Crystal record: Ca2ScO3F (P4/nmm)

This crystal was built from Sr2ScO3F (P4/nmm; itself a constructed crystal) by replacing Sr by Ca.

How was it computed?
HSE06: hybrid DFT (VASP), gave the structure
r2SCAN: meta-GGA DFT (VASP), relaxed for itself
SevenNet-l3i5: machine-learned potential, relaxed for itself
LAK: meta-GGA DFT (VASP), at the HSE06 geometry

Computing times, on virtual CPUs of a shared Intel Xeon server
Method | k-points | One run
HSE06 (VASP) | 3×3×1 | 5.2 min on 4 CPUs
r2SCAN (VASP) | 7×7×2 | 3.9 min on 4 CPUs
LAK (VASP) | 7×7×2 | 13 min on 2 CPUs
MS-PBEl (VASP) | 7×7×2 | 2.7 min on 8 CPUs
DD-r2SCANH (VASP) | 4×4×1 | 4.5 min on 12 CPUs
G0W0@r2SCAN (VASP) | 4×4×2 | 24 min on 16 CPUs
SevenNet-l3i5 | n/a | under 1 s on 1 CPU
One run is the wall time to compute the 14-atom cell from scratch, at fixed geometry with those k-points, plus any analysis of its bands, orbitals and charges, which differs between methods. One run of DD-r2SCANH (VASP) leaves out the run for its permittivity. Semilocal runs correct the energies, forces and stresses of HSE06 (VASP) for a coarse k-mesh, and a single run's time leaves them out.

A machine-learned potential finds that this structure, once disturbed, distorts and gains at least 25 meV per atom. The HSE06 k-mesh is coarse, which can put its gap about 0.1 eV off.

What does the calculation predict?
Band gap (eV): HSE06 gives 5.28, r2SCAN gives 4.39, LAK gives 4.32
Formation energy (eV/atom): HSE06 gives −3.402, r2SCAN gives −3.560, SevenNet-l3i5 gives −3.274
Volume per atom (Å³): HSE06 gives 13.89, r2SCAN gives 13.87, SevenNet-l3i5 gives 14.21
Harmonic-mean electron mass (m_e): r2SCAN gives 0.506
Harmonic-mean hole mass (m_e): r2SCAN gives 1.70
Highest TO phonon at Γ (cm⁻¹): SevenNet-l3i5 gives 672

In HSE06 the gap is indirect; the conduction edge is mainly Ca s, O s and Ca d.

What is known of its stability?
At 0 K, PBEsol in the program VASP finds it unstable, with imaginary vibration at the zone centre (down to 120i cm⁻¹).

Where are the atoms?
The crystal is tetragonal, P4/nmm (No. 129, origin choice 1), with a = 4.007 Å, c = 12.108 Å. Its sites are O 2c (0, 1/2, 0.0776), 4f (0, 0, 0.2666); F 2c (0, 1/2, 0.4393); Sc 2c (0, 1/2, 0.2422); Ca 2c (1/2, 0, 0.1021), 2c (1/2, 0, 0.3758). Sc has 1 F at 2.39 and 5 O at 1.99 to 2.03 Å.